Relaxed surfaces of HgZnSn2Sb4 (I-4)

Miller indices refer to the conventional cell with roughly a = 6.5 Å, c = 13.0 Å. A slab's termination, or an adsorbate's site, needn't be the most stable one. Unless it was free, the lattice is the bulk crystal's, which may come from another functional.

A (101) slab with H added as an adsorbate (HHg4Sb16Sn8Zn4), relaxed in RPBE with the first 23 atoms held:
33
Lattice="8.0676 0 0 -2.6819 12.033 0 0 0 26.069" pbc="T T F"
Sb 0.336 9.227 6.484
Sb 4.463 2.763 6.946
Hg 5.86 8.297 6.871
Sn 1.192 6.38 7.025
Sb 1.891 1.627 8.003
Sn 6.715 1.389 8.156
Sb 3.739 7.243 8.294
Sn 0.013 10.956 8.841
Sn 5.313 4.843 8.858
Sb 0.049 5.322 9.628
Sb 2.742 11.338 9.628
Zn 1.341 3.011 10.311
Zn 4.034 9.027 10.311
Sb 3.925 3.564 11.013
Sb -1.45 9.581 11.013
Hg 5.375 1.205 11.785
Hg 0 7.222 11.785
Sb 0.032 1.863 12.42
Sb 2.725 7.88 12.42
Sn 4.034 5.416 13.258
Sn -1.341 11.433 13.258
Sb 4.05 0.088 14.078
Sb -1.325 6.104 14.078
Sn 0.096 3.635 14.75
Sn 2.643 9.574 14.753
Sb 5.455 10.014 15.487
Zn 4.382 2.295 15.687
Sb 2.738 4.433 15.661
Zn -0.773 7.992 15.863
Hg 7.557 0.375 16.752
Sb 6.612 2.899 17.104
Sb 1.462 8.489 17.185
H 0.934 10.096 17.6

A (101) slab with H added as an adsorbate (HHg4Sb16Sn8Zn4), relaxed in RPBE with the first 23 atoms held:
33
Lattice="8.0676 0 0 -2.6819 12.033 0 0 0 26.069" pbc="T T F"
Sb 6.695 2.848 6.393
Sb 1.903 7.406 6.684
Hg 7.685 0.307 6.789
Zn -0.548 7.833 7.643
Zn 4.524 2.141 7.765
Sb 2.609 4.675 7.859
Sb 5.652 9.925 8.02
Sn 2.765 9.403 8.717
Sn 0.028 3.664 8.833
Sb 4.05 0.088 9.491
Sb -1.325 6.104 9.491
Sn 4.034 5.416 10.311
Sn -1.341 11.433 10.311
Sb 0.032 1.863 11.149
Sb 2.725 7.88 11.149
Hg 5.375 1.205 11.785
Hg 0 7.222 11.785
Sb 3.925 3.564 12.556
Sb -1.45 9.581 12.556
Zn 1.341 3.011 13.258
Zn 4.034 9.027 13.258
Sb 0.049 5.322 13.941
Sb 2.742 11.338 13.941
H 6.928 2.354 14.338
Sn 5.307 4.786 14.755
Sn 0.049 10.863 14.771
Sb 3.744 7.215 15.243
Sb 1.902 1.544 15.501
Sn 6.667 1.254 15.73
Sn 1.204 6.375 16.532
Sb 4.346 2.791 16.744
Hg 5.828 8.284 16.703
Sb 0.307 9.188 17.148
